Relaxed structures from a DFT study of the asymmetric 43.2° grain boundary (5 -8 4)/(-10 -2 1) (Σ35) in fluorite NiSi2

They can include metastable forms and reference structures, such as a clean host or a free molecule. Learned potentials proposed many of the starting structures, and made any amorphous part.

A form of the boundary (120 Ni and 240 Si atoms), relaxed in r2SCAN:
360
Lattice="12.0437 0 0.0007 6.0218 12.3411 0.0011 -4.9555 -3.4926 32.3044" pbc="T T T"
Ni 9.033 6.171 0
Si 13.263 7.641 0.118
Si 7.223 7.641 0.178
Ni 11.465 9.115 0.291
Si 9.637 10.562 0.404
Si 15.66 10.59 0.414
Ni 13.857 12.057 0.506
Si 6.029 1.18 0.633
Si 12.033 1.173 0.641
Ni 10.235 2.656 0.766
Si 2.393 4.125 0.923
Si 8.406 4.111 0.897
Ni 12.63 5.6 1.036
Si 4.834 7.06 1.213
Si 10.825 7.074 1.192
Ni 15.075 8.527 1.296
Si 13.271 9.999 1.447
Si 7.212 9.985 1.464
Ni 17.458 11.471 1.597
Si 3.593 0.576 1.706
Si 9.631 0.601 1.699
Ni 1.796 2.047 1.8
Si 5.988 3.535 1.931
Si 12.041 3.532 1.929
Ni 4.196 5.016 2.124
Si 8.415 6.477 2.243
Si 14.438 6.494 2.244
Ni 6.622 7.952 2.45
Si 4.809 9.414 2.542
Si 10.847 9.42 2.505
Ni 9.015 10.847 2.611
Si 7.219 0.015 2.739
Si 1.214 -0.013 2.764
Ni 5.421 1.484 2.827
Si 3.603 2.935 2.977
Si 9.592 2.96 2.991
Ni 7.763 4.402 3.093
Si 12.013 5.923 3.277
Si 5.993 5.899 3.37
Ni 10.208 7.405 3.409
Si 14.457 8.84 3.544
Si 8.382 8.867 3.695
Ni 12.676 10.295 3.651
Si 10.849 11.746 3.719
Si 16.838 11.766 3.848
Ni 8.998 0.915 3.89
Si 1.145 2.358 4.016
Si 7.178 2.383 4.111
Ni 11.402 3.844 4.11
Si 9.593 5.301 4.233
Si 3.585 5.326 4.36
Ni 13.823 6.818 4.461
Si 12.002 8.277 4.633
Si 6.001 8.275 4.731
Ni 16.222 9.726 4.736
Ni 0.592 0.318 4.938
Si 8.399 11.136 4.914
Si 14.417 11.233 4.901
Si 4.773 1.811 5.049
Si 10.81 1.78 5.059
Ni 2.929 3.237 5.142
Si 13.195 4.729 5.292
Si 7.181 4.69 5.392
Ni 5.364 6.22 5.594
Si 3.556 7.701 5.743
Si 9.546 7.733 5.657
Ni 4.234 -0.228 5.811
Si 11.981 10.612 5.887
Ni 7.728 9.173 5.988
Si 2.44 1.148 6.11
Si 5.92 10.659 6.146
Si 8.363 1.306 6.158
Ni 6.448 2.657 6.297
Ni 9.005 5.626 6.347
Si 10.776 4.079 6.379
Si 4.696 4.14 6.456
Si 13.219 7.089 6.736
Ni 11.359 8.542 6.809
Si 7.217 7.068 6.878
Si 15.607 10.059 6.958
Ni 13.761 11.557 7.044
Si 0.139 0.67 7.164
Si 5.891 0.577 7.268
Ni 10.332 1.958 7.264
Si 2.399 3.513 7.392
Ni 12.686 4.953 7.487
Si 10.804 6.382 7.502
Si 9.443 9.624 7.711
Si 4.786 6.598 7.834
Si 13.158 9.503 7.921
Si 3.661 -0.346 8.01
Ni 14.976 7.982 7.953
Ni 10.841 -0.774 8.169
Ni 2.016 1.293 8.34
Si 8.311 4.818 8.303
Si 8.872 0.573 8.536
Si 12.179 2.869 8.453
Si 6.491 3.103 8.59
Ni 7.675 8.465 8.737
Si 3.838 2.905 9.126
Si 9.559 2.997 9.126
Si 14.006 6.13 9.23
Ni 11.317 9.414 9.208
Ni 14.862 10.558 9.175
Si 0.569 -0.2 9.496
Si 5.093 4.988 9.531
Si 11.358 5.38 9.548
Ni 4.174 0.819 9.896
Si 8.296 6.513 9.894
Si 5.929 7.568 9.949
Ni 7.805 1.929 10.185
Si 12.105 7.566 10.214
Si 3.482 8.581 10.213
Si 9.449 8.734 10.215
Si 7.151 9.954 10.404
Ni 11.372 3.32 10.525
Si 13.129 9.915 10.534
Si 4.606 11.057 10.565
Ni 3.092 4.507 10.655
Si 10.78 11.085 10.699
Si 8.313 -0.154 10.961
Si 2.422 0.001 11.052
Ni 6.551 5.646 11.137
Si 5.963 1.139 11.275
Si -0.096 1.23 11.308
Ni 10.192 6.747 11.289
Si 3.558 2.38 11.538
Si 9.563 2.359 11.594
Ni 13.813 7.981 11.654
Ni 5.341 9.119 11.664
Si 7.167 3.502 11.793
Si 1.23 3.601 11.754
Ni 8.931 10.246 11.952
Ni 6.538 -0.945 12.249
Si 10.77 4.706 12.199
Si 4.756 4.752 12.184
Si 2.397 5.891 12.348
Ni 10.131 0.211 12.41
Si 8.394 5.844 12.414
Ni 1.762 1.472 12.729
Si 5.928 7.105 12.705
Si 11.997 7.07 12.704
Si 3.58 8.242 12.932
Si 9.565 8.238 12.916
Ni 5.332 2.647 13.028
Si 7.14 9.385 13.108
Si 13.169 9.417 13.244
Ni 8.966 3.788 13.35
Si 10.746 10.549 13.366
Si 4.736 10.554 13.382
Si 2.339 -0.595 13.629
Si 8.351 -0.621 13.64
Ni 12.619 5.018 13.59
Si -0.075 0.561 13.834
Si 5.941 0.58 13.866
Ni 4.149 6.211 13.921
Si 9.561 1.708 14.142
Ni 7.771 7.365 14.115
Si 3.54 1.767 14.181
Si 1.156 2.943 14.396
Si 7.14 2.942 14.437
Ni 11.348 8.539 14.399
Ni 15.001 9.708 14.643
Si 4.752 4.127 14.717
Si 10.795 4.115 14.725
Ni 0.536 -1.472 14.811
Si 2.342 5.34 15.023
Si 8.363 5.292 14.994
Ni 4.151 -0.308 15.064
Ni 7.735 0.863 15.324
Si 5.966 6.494 15.294
Si 11.987 6.484 15.285
Si 9.558 7.661 15.55
Ni 11.392 2.022 15.55
Si 3.542 7.672 15.573
Si 7.17 8.85 15.791
Si 13.177 8.851 15.799
Ni 2.936 3.256 15.88
Si 4.767 10.007 16.015
Si 10.765 10.021 16.06
Si 2.347 -1.17 16.245
Ni 6.556 4.425 16.152
Si 8.345 -1.157 16.29
Ni 10.176 5.594 16.424
Si -0.065 0 16.506
Si 5.942 0 16.514
Si 9.57 1.178 16.732
Si 3.554 1.189 16.755
Ni 1.72 6.828 16.755
Si 1.124 2.367 17.02
Si 7.146 2.356 17.011
Ni 5.376 7.987 16.981
Ni 8.961 9.158 17.241
Si 10.77 3.51 17.281
Si 4.749 3.559 17.311
Ni 12.576 10.323 17.494
Si 2.317 4.736 17.58
Si 8.36 4.724 17.588
Ni -1.889 -0.857 17.662
Ni 1.764 0.312 17.906
Si 5.972 5.909 17.868
Si 11.956 5.908 17.909
Si 9.572 7.084 18.123
Ni 5.341 1.485 18.19
Si 3.551 7.142 18.163
Ni 8.962 2.64 18.383
Si 7.17 8.271 18.439
Si 13.186 8.289 18.471
Ni 0.493 3.832 18.715
Si 10.773 9.445 18.676
Si 4.761 9.471 18.665
Si 2.365 -1.699 18.939
Si 8.376 -1.703 18.923
Ni 4.146 5.063 18.955
Si -0.057 -0.566 19.061
Si 5.972 -0.534 19.197
Ni 7.779 6.204 19.277
Si 3.547 0.613 19.389
Si 9.532 0.608 19.373
Si 7.184 1.745 19.6
Si 1.115 1.781 19.601
Ni 11.349 7.378 19.576
Si 4.718 3.006 19.891
Ni 2.981 8.64 19.895
Si 10.715 2.959 19.957
Si 2.342 4.144 20.106
Si 8.356 4.099 20.121
Ni 6.574 9.796 20.056
Ni 4.181 -1.396 20.353
Si 5.945 5.349 20.512
Ni 7.771 -0.269 20.641
Si 11.882 5.249 20.55
Ni -0.702 0.87 20.651
Si 3.549 6.492 20.711
Si 9.554 6.47 20.767
Ni 2.92 2.104 21.016
Si 13.208 7.62 20.997
Si 7.148 7.712 21.029
Ni 6.561 3.204 21.167
Si 10.69 8.849 21.253
Si 4.798 9.005 21.344
Si 2.332 -2.235 21.605
Ni 10.02 4.344 21.65
Si 8.506 -2.206 21.739
Si -0.017 -1.064 21.771
Ni 1.74 5.53 21.78
Si 5.96 -1.104 21.901
Si 3.663 0.117 22.09
Si 9.63 0.27 22.092
Si 1.006 1.285 22.091
Ni 5.306 6.922 22.12
Si 7.183 1.282 22.356
Si 4.816 2.337 22.411
Ni 8.938 8.032 22.409
Si 1.754 3.471 22.757
Si 8.019 3.863 22.774
Si 12.543 9.051 22.808
Ni -1.75 -1.707 23.13
Ni 1.795 -0.563 23.097
Si -0.895 2.721 23.075
Si 3.553 5.854 23.179
Si 9.274 5.946 23.178
Ni 5.437 0.386 23.568
Si 6.621 5.747 23.715
Si 4.24 8.278 23.769
Si 0.933 5.982 23.852
Si 4.801 4.033 24.001
Ni 11.096 7.557 23.965
Ni 2.271 9.624 24.136
Si 9.45 9.197 24.295
Si -0.046 -0.652 24.384
Ni -1.864 0.869 24.351
Si 8.326 2.252 24.471
Si 3.669 -0.773 24.594
Si 2.308 2.469 24.803
Ni 0.426 3.897 24.818
Si 10.713 5.338 24.913
Ni 2.78 6.892 25.041
Si 7.221 8.274 25.037
Si 12.973 8.18 25.141
Ni -0.65 -2.706 25.261
Si -2.495 -1.209 25.347
Si 5.895 1.782 25.427
Ni 1.753 0.309 25.496
Si -0.107 1.761 25.569
Si 8.416 4.711 25.849
Si 2.335 4.772 25.925
Ni 4.106 3.225 25.958
Ni 6.664 6.194 26.007
Si 4.748 7.545 26.147
Si 7.192 -1.809 26.159
Si 10.672 7.703 26.194
Ni 5.384 -0.322 26.317
Si 1.13 -1.761 26.417
Ni 8.878 9.078 26.494
Si 3.566 1.118 26.648
Si 9.555 1.149 26.562
Ni 7.748 2.63 26.711
Si 5.931 4.16 26.913
Si -0.084 4.122 27.013
Ni 10.183 5.613 27.163
Si 2.302 7.071 27.246
Si 8.339 7.04 27.256
Si -1.305 -2.382 27.404
Si 4.713 -2.286 27.391
Ni 12.52 8.532 27.367
Ni -3.11 -0.875 27.568
Si 7.111 0.576 27.574
Si 1.11 0.574 27.672
Ni -0.711 2.033 27.844
Si 9.526 3.524 27.945
Si 3.519 3.549 28.072
Ni 1.71 5.006 28.195
Si 5.934 6.468 28.194
Si 11.967 6.493 28.289
Ni 4.113 7.935 28.415
Si -3.726 -2.916 28.457
Si 2.263 -2.895 28.586
Si 4.73 -0.017 28.61
Ni 0.436 -1.445 28.654
Si -1.345 0.01 28.761
Ni 2.904 1.445 28.896
Si 7.118 2.952 28.935
Si 1.099 2.927 29.028
Ni 5.348 4.449 29.212
Si 3.52 5.89 29.314
Si 9.508 5.916 29.328
Ni 7.691 7.366 29.477
Si 11.897 8.864 29.54
Si 5.893 8.836 29.566
Ni 4.097 -1.996 29.694
Si 2.265 -0.569 29.8
Si 8.303 -0.564 29.763
Ni 6.49 0.899 29.855
Si -1.326 2.357 30.061
Si 4.697 2.374 30.062
Ni 8.916 3.834 30.181
Si 1.071 5.319 30.376
Si 7.123 5.316 30.374
Ni 11.316 6.804 30.505
Si 3.481 8.249 30.606
Si 9.519 8.275 30.599
Ni -4.347 -2.62 30.708
Si 5.9 -1.134 30.841
Si -0.16 -1.149 30.857
Ni -1.963 0.323 31.009
Si 2.287 1.776 31.113
Si 8.278 1.791 31.092
Ni 0.482 3.251 31.269
Si 4.706 4.739 31.408
Si 10.718 4.725 31.382
Ni 2.876 6.195 31.539
Si 1.079 7.678 31.664
Si 7.083 7.67 31.672
Ni -0.745 -3.207 31.799
Si -2.549 -1.74 31.89
Si 3.475 -1.711 31.901
Ni 1.646 -0.265 32.014
Si 5.888 1.21 32.127
Si -0.151 1.209 32.187

A form of the boundary (115 Ni and 230 Si atoms), relaxed in r2SCAN:
345
Lattice="12.0437 0 -0.0102 6.0218 12.3411 0.0044 0.4937 -6.6302 31.0826" pbc="T T T"
Si 12.037 6.172 0.015
Ni 10.23 7.647 0.167
Si 8.433 9.131 0.278
Si 14.445 9.123 0.326
Ni 12.628 10.587 0.439
Si 10.829 12.067 0.514
Si 16.862 12.05 0.541
Ni 9.031 1.17 0.656
Si 13.24 2.637 0.735
Si 7.23 2.642 0.765
Ni 11.432 4.102 0.883
Si 3.598 5.59 1.02
Si 9.634 5.571 1.03
Ni 13.834 7.046 1.194
Si 6.005 8.538 1.339
Si 12.04 8.522 1.332
Ni 16.256 10.013 1.511
Si 8.421 11.48 1.569
Si 14.446 11.475 1.617
Ni 0.606 0.604 1.712
Si 4.821 2.074 1.797
Si 10.836 2.056 1.838
Ni 3.006 3.523 1.869
Si 7.205 5.002 2.075
Si 13.233 4.973 2.079
Ni 5.388 6.457 2.192
Si 15.635 7.936 2.38
Si 9.613 7.95 2.403
Ni 7.804 9.451 2.491
Ni 4.189 0.054 2.723
Si 5.999 10.925 2.706
Si 12.021 10.909 2.665
Si 2.381 1.523 2.913
Si 8.418 1.477 2.889
Ni 6.625 2.954 2.98
Si 4.79 4.399 3.108
Si 10.793 4.407 3.129
Ni 8.996 5.879 3.224
Si 7.208 7.364 3.336
Si 13.194 7.336 3.406
Ni 11.425 8.845 3.532
Si 9.625 10.334 3.636
Ni 7.817 -0.543 3.821
Si 15.648 10.303 3.785
Si 5.998 0.906 3.922
Si 12.033 0.938 3.995
Ni 10.214 2.344 4.014
Si 2.392 3.814 4.121
Si 8.435 3.822 4.209
Ni 12.586 5.25 4.247
Si 10.839 6.741 4.476
Si 4.756 6.767 4.456
Ni 14.993 8.209 4.574
Si 13.248 9.729 4.714
Si 7.159 9.764 4.772
Ni 17.428 11.255 4.935
Si 3.536 0.383 4.979
Si 9.587 0.371 5.093
Ni 1.753 1.869 5.132
Si 5.998 3.249 5.227
Ni 4.173 4.669 5.289
Si 14.404 6.079 5.388
Si 11.901 3.386 5.451
Si 8.36 6.205 5.487
Ni 6.578 7.664 5.457
Si 10.809 9.194 5.771
Ni 9.035 10.646 5.777
Si 16.828 9.112 5.856
Ni 5.358 1.186 6.042
Si 1.256 -0.226 6.098
Si 7.244 -0.236 6.111
Si 9.698 2.736 6.328
Si 6.023 5.555 6.328
Ni 7.838 4.123 6.367
Si 3.623 2.741 6.566
Ni 10.109 7.142 6.551
Si 8.338 8.596 6.697
Ni 12.623 5.99 6.776
Si 14.052 8.081 6.756
Ni 12.743 10.029 6.886
Si 4.853 -0.864 7.04
Si 10.998 -0.482 7.236
Ni 8.99 0.709 7.299
Si 7.023 2.105 7.309
Si 13.271 2.596 7.33
Si 14.432 4.839 7.728
Si 11.839 8.109 7.763
Si 8.693 5.489 8.034
Ni 13.251 0.508 8.28
Si 10.984 5.927 8.338
Si 5.594 6.517 8.339
Ni 4.959 1.701 8.448
Si 15.53 7.59 8.478
Si 16.829 9.723 8.453
Ni 8.717 3.038 8.584
Si 7.967 -1.211 8.749
Si 7.01 8.712 8.693
Ni 12.434 4.21 8.907
Si 10.331 9.968 9.018
Si 2.095 -1.377 9.268
Si 5.63 -0.246 9.446
Ni 15.839 5.485 9.403
Si 11.594 -0.22 9.594
Si 3.138 0.98 9.596
Si 9.263 0.976 9.582
Ni 7.438 6.633 9.644
Si 6.805 2.213 9.812
Si 12.841 2.15 9.863
Ni 11.094 7.87 9.867
Si 4.432 3.347 10.007
Si 10.505 3.392 10.018
Ni 14.956 9.241 9.979
Si 8.082 4.514 10.336
Si 14.068 4.58 10.438
Ni 0.272 -2.211 10.481
Si 5.635 5.715 10.739
Si 11.691 5.747 10.652
Ni 3.856 -0.966 10.8
Ni 7.467 0.196 10.846
Si 15.261 7.058 10.948
Si 9.273 6.991 10.955
Ni 11.036 1.359 11.147
Si 12.997 8.254 11.06
Ni 2.602 2.497 11.33
Si 6.871 8.073 11.308
Ni 6.255 3.653 11.576
Si 10.488 9.27 11.555
Si 16.533 9.309 11.581
Si 8.132 -1.839 11.715
Ni 9.883 4.854 11.818
Si 2.055 -1.858 11.866
Si 5.699 -0.655 12.075
Si 11.682 -0.686 12.109
Ni 13.464 6.127 12.113
Si 3.235 0.528 12.345
Si 9.241 0.48 12.298
Si 6.854 1.65 12.535
Si 12.861 1.662 12.543
Ni 5.016 7.214 12.471
Si 4.433 2.818 12.724
Si 10.456 2.842 12.775
Ni 8.665 8.417 12.759
Ni 6.317 -2.719 12.938
Si 8.068 3.991 12.99
Si 14.071 4.032 12.983
Ni 9.88 -1.542 13.288
Si 5.646 5.142 13.27
Si 11.671 5.211 13.276
Ni 13.476 -0.352 13.549
Si 9.273 6.331 13.524
Si 15.252 6.362 13.582
Ni 5.06 0.819 13.772
Si 12.875 7.563 13.799
Si 6.848 7.535 13.863
Ni 8.658 1.966 13.995
Si 10.507 8.743 14.11
Si 16.482 8.721 14.125
Ni 12.283 3.166 14.208
Si 2.052 -2.428 14.403
Si 8.068 -2.418 14.395
Ni 3.829 4.29 14.441
Si 5.687 -1.247 14.641
Si 11.669 -1.224 14.704
Ni 7.458 5.446 14.701
Si 9.272 -0.061 14.942
Si 3.254 -0.049 14.943
Ni 11.066 6.667 14.986
Si 6.859 1.11 15.183
Si 12.884 1.144 15.202
Ni 14.652 7.848 15.281
Si 4.45 2.291 15.432
Si 10.476 2.302 15.405
Ni 12.277 -3.303 15.534
Si 8.057 3.433 15.683
Si 14.083 3.443 15.656
Ni 3.881 -2.113 15.807
Si 5.649 4.591 15.886
Si 11.674 4.625 15.905
Ni 7.467 -0.933 16.102
Si 9.261 5.796 16.146
Si 15.279 5.783 16.145
Ni 11.075 0.289 16.387
Si 6.864 6.959 16.384
Si 12.846 6.982 16.448
Ni 14.704 1.445 16.647
Si 10.465 8.153 16.693
Si 16.48 8.163 16.685
Ni 6.25 2.569 16.88
Si 2.051 -2.986 16.963
Si 8.026 -3.008 16.978
Ni 9.875 3.769 17.093
Si 11.685 -1.8 17.226
Si 5.658 -1.828 17.289
Ni 13.473 4.916 17.316
Si 3.281 -0.627 17.506
Ni 17.101 6.087 17.529
Si 9.26 -0.596 17.564
Si 6.862 0.524 17.812
Si 12.886 0.592 17.818
Ni 8.653 7.277 17.8
Si 4.462 1.703 18.105
Si 10.465 1.743 18.099
Ni 12.216 8.453 18.15
Ni 9.868 -2.682 18.329
Si 8.077 2.893 18.314
Si 14.1 2.917 18.364
Si 5.672 4.073 18.545
Ni 13.517 -1.479 18.617
Si 11.679 4.085 18.553
Si 15.298 5.207 18.743
Si 9.292 5.255 18.79
Ni 5.069 -0.393 18.975
Si 6.851 6.421 18.979
Si 12.834 6.39 19.013
Si 16.478 7.593 19.222
Ni 8.65 0.881 19.27
Si 10.401 7.574 19.373
Si 2 -3.574 19.507
Si 8.045 -3.535 19.533
Ni 12.278 2.082 19.512
Si 11.662 -2.338 19.78
Ni 15.931 3.238 19.758
Ni 7.497 4.376 19.941
Si 5.536 -2.52 20.029
Si 3.272 -1.323 20.14
Si 9.26 -1.257 20.133
Ni 11.066 5.539 20.242
Si 12.898 0.02 20.349
Ni 14.677 6.7 20.288
Si 6.842 -0.013 20.436
Ni 12.24 -4.396 20.603
Si 4.465 1.155 20.65
Si 10.451 1.221 20.752
Ni 3.577 -3.506 21.109
Si 8.028 2.343 21.07
Si 14.101 2.388 21.081
Ni 7.439 -2.136 21.221
Si 5.692 3.585 21.225
Si 11.728 3.522 21.276
Ni 11.095 -0.898 21.444
Si 9.27 4.759 21.506
Si 15.395 4.754 21.492
Si 6.938 5.955 21.494
Si 12.903 5.981 21.642
Ni 14.738 0.25 21.675
Si 16.438 7.112 21.82
Si 8.202 -4.233 22.07
Ni 6.099 1.524 22.181
Si 10.566 6.946 22.339
Si 11.523 -2.977 22.395
Ni 9.816 2.697 22.504
Si 1.704 -3.988 22.635
Si 3.003 -1.855 22.61
Ni 13.574 4.034 22.64
Si 12.939 -0.782 22.749
Si 7.549 -0.192 22.75
Ni 17.325 5.227 22.797
Si 9.84 0.246 23.054
Si 6.694 -2.375 23.326
Si 4.101 0.896 23.36
Si 5.262 3.139 23.758
Si 11.51 3.63 23.779
Ni 9.543 5.026 23.789
Si 7.535 6.217 23.852
Si 13.68 6.599 24.048
Ni 5.79 -4.294 24.202
Si 4.481 -2.346 24.332
Ni 5.91 -0.255 24.312
Si 10.195 -2.861 24.391
Ni 8.424 -1.407 24.537
Si 14.91 2.994 24.522
Ni 10.695 1.612 24.721
Si 12.51 0.18 24.76
Si 8.835 2.998 24.76
Ni 13.175 4.549 25.046
Si 11.289 5.971 24.977
Si 17.277 5.961 24.99
Si 1.705 -3.378 25.232
Ni 9.498 -4.911 25.311
Si 7.724 -3.459 25.317
Ni 11.955 -1.929 25.631
Si 10.173 -0.47 25.601
Si 6.632 2.349 25.637
Si 4.129 -0.344 25.7
Ni 14.36 1.066 25.799
Si 12.535 2.486 25.861
Ni 16.78 3.865 25.956
Si 8.946 5.364 25.995
Si 14.997 5.352 26.109
Ni 1.105 -5.521 26.153
Si 11.374 -4.03 26.316
Si 5.285 -3.994 26.375
Ni 3.54 -2.474 26.514
Si 7.694 -1.006 26.612
Si 13.776 -1.032 26.632
Ni 5.947 0.485 26.841
Si 10.098 1.913 26.88
Si 16.141 1.921 26.967
Ni 8.319 3.391 27.074
Si 6.5 4.797 27.094
Si 12.535 4.829 27.166
Si 2.885 -4.568 27.304
Ni 10.716 6.278 27.267
Si 8.908 -4.599 27.452
Ni 7.108 -3.11 27.556
Si 5.339 -1.601 27.682
Si 11.325 -1.629 27.752
Ni 9.537 -0.144 27.864
Si 7.74 1.328 27.959
Si 13.743 1.336 27.98
Ni 11.908 2.781 28.108
Si 16.152 4.212 28.175
Si 10.115 4.257 28.199
Si 6.511 -5.174 28.423
Si 12.533 -5.19 28.382
Ni 14.344 5.681 28.365
Ni 10.729 -3.716 28.597
Si 2.898 -2.201 28.708
Si 8.92 -2.216 28.685
Ni 13.145 -0.723 28.896
Si 11.328 0.733 29.013
Si 5.3 0.762 29.009
Ni 15.527 2.212 29.219
Si 7.697 3.679 29.25
Si 13.712 3.661 29.291
Ni 17.927 5.131 29.376
Si 4.087 -5.74 29.471
Si 10.112 -5.745 29.519
Ni 2.277 -4.278 29.577
Si 12.528 -2.803 29.749
Si 6.493 -2.788 29.756
Ni 4.699 -1.311 29.895
Si 14.935 0.145 30.069
Si 8.899 0.164 30.058
Ni 7.101 1.633 30.205
Si 11.303 3.093 30.323
Si 5.293 3.097 30.353
Ni 9.502 4.565 30.432
Si 1.671 -6.315 30.547
Si 7.704 -6.332 30.574
Ni 5.905 -4.852 30.649
Si 4.088 -3.389 30.762
Si 10.1 -3.396 30.81
Ni 8.302 -1.912 30.921
Si 6.496 -0.437 31.073
